Relaxed structures: Fm-3m Mg2Si(111) on I-42d CaGeN2(001)

5 cells of Mg2Si(111) on 3 of CaGeN2(001), with [1-21] along [1-10]; the film is strained by +3.2% and −0.7% in the plane and −0.4% along its normal. The learned potential PET-MAD placed the film on the substrate, for up to three pairs of terminations. DFT then relaxed up to 6 Å on each side of the interface, with the rest of the substrate held and the rest of the film rigid, and the same atoms of each slab alone.

The strained slab of Fm-3m Mg2Si(111) alone (70 Mg and 35 Si atoms), relaxed in r2SCAN+rVV10:
105
Lattice="5.4352 5.4352 0 -10.8705 5.4352 0 0 0 38.4" pbc="T T F"
Mg -5.423 3.024 7.607
Mg -1.075 4.111 7.609
Mg 3.272 5.196 7.607
Mg -8.684 6.284 7.608
Mg -4.336 7.371 7.607
Si -2.89 2.296 8.259
Si 1.456 3.383 8.259
Si -6.152 5.557 8.259
Si -1.803 6.644 8.259
Si -5.065 9.905 8.259
Mg -0.349 1.574 9.251
Mg -3.61 4.837 9.251
Mg 0.739 5.923 9.251
Mg -6.872 8.097 9.253
Mg -2.522 9.184 9.251
Mg -2.872 2.315 11.024
Mg 1.475 3.401 11.026
Mg -6.133 5.576 11.025
Mg -1.785 6.662 11.025
Mg -5.046 9.924 11.025
Si -0.34 1.587 11.955
Si -3.601 4.847 11.955
Si 0.747 5.935 11.955
Si -6.863 8.109 11.956
Si -2.514 9.196 11.955
Mg -5.418 3.031 12.839
Mg -1.07 4.118 12.839
Mg 3.278 5.205 12.839
Mg -8.679 6.292 12.839
Mg -4.331 7.379 12.839
Mg -0.337 1.59 14.663
Mg -3.598 4.851 14.663
Mg 0.75 5.938 14.663
Mg -6.859 8.112 14.663
Mg -2.511 9.199 14.663
Si -5.414 3.034 15.57
Si -1.066 4.122 15.57
Si 3.283 5.208 15.57
Si -8.675 6.296 15.57
Si -4.327 7.383 15.57
Mg -2.882 2.306 16.475
Mg 1.466 3.393 16.475
Mg -6.143 5.567 16.475
Mg -1.795 6.654 16.475
Mg -5.056 9.916 16.475
Mg -5.409 3.039 18.299
Mg -1.061 4.126 18.299
Mg 3.287 5.213 18.299
Mg -8.671 6.301 18.299
Mg -4.322 7.388 18.299
Si -2.877 2.31 19.206
Si 1.471 3.397 19.206
Si -6.138 5.571 19.206
Si -1.79 6.658 19.206
Si -5.051 9.919 19.206
Mg -0.345 1.582 20.111
Mg -3.606 4.843 20.111
Mg 0.742 5.93 20.111
Mg -6.868 8.104 20.111
Mg -2.519 9.191 20.111
Mg -2.873 2.315 21.935
Mg 1.475 3.402 21.935
Mg -6.134 5.576 21.935
Mg -1.786 6.663 21.935
Mg -5.047 9.924 21.935
Si -0.341 1.585 22.842
Si -3.602 4.846 22.842
Si 0.746 5.933 22.842
Si -6.863 8.107 22.842
Si -2.515 9.194 22.842
Mg -5.418 3.031 23.747
Mg -1.07 4.118 23.747
Mg 3.278 5.205 23.747
Mg -8.679 6.292 23.747
Mg -4.331 7.379 23.747
Mg -0.337 1.59 25.572
Mg -3.598 4.851 25.572
Mg 0.75 5.938 25.572
Mg -6.859 8.112 25.572
Mg -2.511 9.199 25.572
Si -5.415 3.034 26.458
Si -1.067 4.121 26.458
Si 3.281 5.208 26.458
Si -8.676 6.295 26.458
Si -4.328 7.382 26.458
Mg -2.881 2.305 27.386
Mg 1.467 3.392 27.386
Mg -6.143 5.566 27.386
Mg -1.794 6.654 27.386
Mg -5.055 9.915 27.386
Mg -5.403 3.043 29.16
Mg -1.054 4.13 29.16
Mg 3.294 5.217 29.16
Mg -8.664 6.304 29.16
Mg -4.316 7.391 29.16
Si -2.862 2.325 30.149
Si 1.487 3.412 30.149
Si -6.123 5.586 30.149
Si -1.775 6.673 30.149
Si -5.036 9.934 30.149
Mg -0.329 1.595 30.793
Mg -3.59 4.856 30.793
Mg 0.758 5.944 30.793
Mg -6.851 8.118 30.793
Mg -2.503 9.205 30.793
